Relaxed structures: Fm-3m Ar(111) on R-3 MgPdF6(0001)

7 cells of Ar(111) on 4 of MgPdF6(0001), with [12-3] along [1-210]; the film is strained by +0.4% and +0.4% in the plane and −0.1% along its normal. The learned potential PET-MAD placed the film on the substrate, for up to three pairs of terminations. DFT then relaxed up to 6 Å on each side of the interface, with the rest of the substrate held and the rest of the film rigid, and the same atoms of each slab alone.

The interface (Ar49F96Mg16Pd16), relaxed in r2SCAN+rVV10:
177
Lattice="-9.718 0 0 4.859 -8.416 0 0 0 51.84" pbc="T T F"
F -4.259 -4.332 6.74
F -6.688 -0.124 6.74
F -4.111 -6.977 6.804
F 0.881 -6.87 6.795
F 3.22 -5.705 6.815
F -1.444 -5.635 6.769
F -6.54 -2.769 6.804
F -1.549 -2.662 6.795
F 0.79 -1.497 6.815
F -3.874 -1.427 6.769
F 0.851 -4.22 6.851
F -1.579 -0.012 6.851
Mg -2.387 -6.982 7.728
Mg -4.817 -2.774 7.728
Pd -4.995 -5.688 7.871
Pd 0.128 -5.561 7.875
Pd -7.424 -1.48 7.871
Pd -2.302 -1.353 7.875
F -3.264 -8.402 8.948
F -0.806 -7.052 8.933
F -3.267 -5.647 8.942
F -5.694 -4.194 8.948
F -3.236 -2.844 8.933
F -5.697 -1.438 8.942
F -5.659 -7.003 9.089
F 1.633 -5.569 9.063
F -0.815 -4.3 9.058
F -8.089 -2.795 9.089
F -0.796 -1.361 9.063
F -3.245 -0.092 9.058
Mg 0.036 -8.408 10.195
Mg -2.394 -4.2 10.195
Mg 2.404 -4.216 10.234
Mg -0.026 -0.008 10.234
F -1.609 -8.336 11.332
F 3.25 -8.336 11.332
F -3.986 -7.062 11.332
F 0.873 -7.062 11.332
F -1.694 -5.641 11.332
F 3.165 -5.641 11.332
F -4.039 -4.128 11.332
F 0.82 -4.128 11.332
F -6.415 -2.854 11.332
F -1.556 -2.854 11.332
F -4.123 -1.433 11.332
F 0.736 -1.433 11.332
Pd -2.429 -7.013 12.447
Pd 2.429 -7.013 12.447
Pd -4.859 -2.805 12.447
Pd 0 -2.805 12.447
F -3.165 -8.385 13.563
F 1.694 -8.385 13.563
F -0.874 -6.965 13.563
F 3.986 -6.965 13.563
F -3.25 -5.69 13.563
F 1.609 -5.69 13.563
F -5.595 -4.177 13.563
F -0.736 -4.177 13.563
F -3.303 -2.756 13.563
F 1.556 -2.756 13.563
F -5.679 -1.482 13.563
F -0.82 -1.482 13.563
Mg -4.859 -5.611 14.701
Mg 0 -5.611 14.701
Mg -7.288 -1.403 14.701
Mg -2.429 -1.403 14.701
F -4.123 -7.044 15.839
F 0.736 -7.044 15.839
F -6.468 -5.531 15.839
F -1.609 -5.531 15.839
F -3.986 -4.257 15.839
F 0.874 -4.257 15.839
F -6.553 -2.836 15.839
F -1.694 -2.836 15.839
F -8.898 -1.323 15.839
F -4.039 -1.323 15.839
F -6.415 -0.049 15.839
F -1.556 -0.049 15.839
Pd -2.429 -4.208 16.954
Pd 2.429 -4.208 16.954
Pd -4.859 0 16.954
Pd 0 0 16.954
F 4.049 -7.077 18.04
F 1.618 -2.869 18.039
F -3.295 -8.373 18.056
F 1.541 -8.368 18.089
F -0.826 -7.114 18.106
F -3.151 -5.567 18.09
F 1.681 -5.587 18.051
F -5.723 -4.165 18.054
F -0.889 -4.16 18.089
F -3.255 -2.905 18.104
F -5.582 -1.358 18.089
F -0.749 -1.379 18.051
Mg 2.465 -7.002 19.198
Mg 0.035 -2.795 19.198
Mg -2.474 -7.03 19.261
Mg -4.903 -2.821 19.259
F -4.068 -6.936 20.329
F 3.233 -5.635 20.316
F 0.795 -4.243 20.287
F -6.505 -2.723 20.315
F 0.797 -1.426 20.319
F -1.628 -0.028 20.29
F -1.62 -8.373 20.498
F 0.836 -7.03 20.46
F -1.6 -5.582 20.486
F -4.044 -4.166 20.491
F -1.591 -2.821 20.461
F -4.029 -1.371 20.479
Pd -4.992 -5.664 21.525
Pd 0.14 -5.536 21.534
Pd -7.425 -1.462 21.524
Pd -2.291 -1.324 21.531
Mg -2.473 -4.244 21.728
Mg -4.907 -0.042 21.729
F 3.974 -7.006 22.532
F 1.543 -2.816 22.515
F 1.662 -5.513 22.562
F -5.748 -4.36 22.604
F -0.727 -4.239 22.602
F -5.865 -1.413 22.645
F -0.777 -1.303 22.57
F -8.174 -0.173 22.628
F -3.159 -0.028 22.597
F -0.578 -6.876 22.692
F -3.436 -5.605 22.652
F -3.018 -2.662 22.682
Ar 3.265 -8.048 25.598
Ar -2.986 -6.859 25.613
Ar 0.491 -5.62 25.716
Ar -2.271 -3.252 25.743
Ar -8.533 -2.014 25.686
Ar -5.026 -0.804 25.722
Ar -5.758 -4.422 25.783
Ar 1.216 -7.536 28.825
Ar -5.039 -6.344 28.817
Ar -1.576 -5.148 28.823
Ar 1.885 -3.925 28.834
Ar -4.351 -2.717 28.841
Ar -0.883 -1.525 28.805
Ar -7.13 -0.324 28.808
Ar 3.268 -7.895 31.823
Ar -2.979 -6.693 31.823
Ar 0.492 -5.49 31.823
Ar -5.755 -4.288 31.823
Ar -2.285 -3.086 31.823
Ar -8.532 -1.883 31.823
Ar -5.061 -0.681 31.823
Ar 1.186 -7.494 34.807
Ar -5.061 -6.292 34.807
Ar -1.591 -5.09 34.807
Ar 1.88 -3.887 34.807
Ar -4.367 -2.685 34.807
Ar -0.896 -1.483 34.807
Ar -7.144 -0.28 34.807
Ar -4.367 -8.296 37.791
Ar -0.897 -7.093 37.791
Ar 2.574 -5.891 37.791
Ar -3.673 -4.689 37.791
Ar -0.202 -3.487 37.791
Ar -6.45 -2.284 37.791
Ar -2.979 -1.082 37.791
Ar 3.259 -7.888 40.918
Ar -2.988 -6.685 40.918
Ar 0.482 -5.483 40.918
Ar -5.765 -4.281 40.918
Ar -2.294 -3.078 40.918
Ar -8.541 -1.876 40.918
Ar -5.071 -0.674 40.918
Ar 1.176 -7.487 43.997
Ar -5.072 -6.284 43.997
Ar -1.601 -5.082 43.997
Ar 1.87 -3.88 43.997
Ar -4.377 -2.677 43.997
Ar -0.907 -1.475 43.997
Ar -7.154 -0.273 43.997

The strained slab of Fm-3m Ar(111) alone (Ar49), relaxed in r2SCAN+rVV10:
49
Lattice="-9.718 0 0 4.859 -8.416 0 0 0 32" pbc="T T F"
Ar 3.157 -8.094 6.628
Ar -3.104 -6.884 6.624
Ar 0.37 -5.692 6.614
Ar -5.869 -4.481 6.629
Ar -2.395 -3.272 6.628
Ar 1.068 -2.077 6.622
Ar -5.188 -0.875 6.615
Ar 1.066 -7.673 9.697
Ar -5.173 -6.467 9.693
Ar -1.708 -5.268 9.689
Ar 1.771 -4.059 9.695
Ar -4.474 -2.864 9.691
Ar -1.003 -1.677 9.687
Ar -7.251 -0.468 9.68
Ar 0.685 -7.85 13.212
Ar -5.562 -6.648 13.212
Ar -2.091 -5.445 13.212
Ar 1.379 -4.243 13.212
Ar -4.868 -3.041 13.212
Ar -1.397 -1.838 13.212
Ar -7.644 -0.636 13.212
Ar -1.397 -7.449 16.196
Ar 2.074 -6.247 16.196
Ar -4.174 -5.044 16.196
Ar -0.703 -3.842 16.196
Ar -6.95 -2.64 16.196
Ar -3.48 -1.438 16.196
Ar -0.009 -0.235 16.196
Ar 2.768 -8.251 19.18
Ar -3.48 -7.048 19.18
Ar -0.009 -5.846 19.18
Ar -6.256 -4.644 19.18
Ar -2.785 -3.441 19.18
Ar 0.685 -2.239 19.18
Ar -5.562 -1.037 19.18
Ar 0.676 -7.842 22.307
Ar -5.571 -6.64 22.307
Ar -2.101 -5.438 22.307
Ar 1.37 -4.235 22.307
Ar -4.877 -3.033 22.307
Ar -1.407 -1.831 22.307
Ar -7.654 -0.628 22.307
Ar -1.407 -7.441 25.386
Ar 2.063 -6.239 25.386
Ar -4.184 -5.037 25.386
Ar -0.713 -3.834 25.386
Ar -6.96 -2.632 25.386
Ar -3.49 -1.43 25.386
Ar -0.019 -0.228 25.386
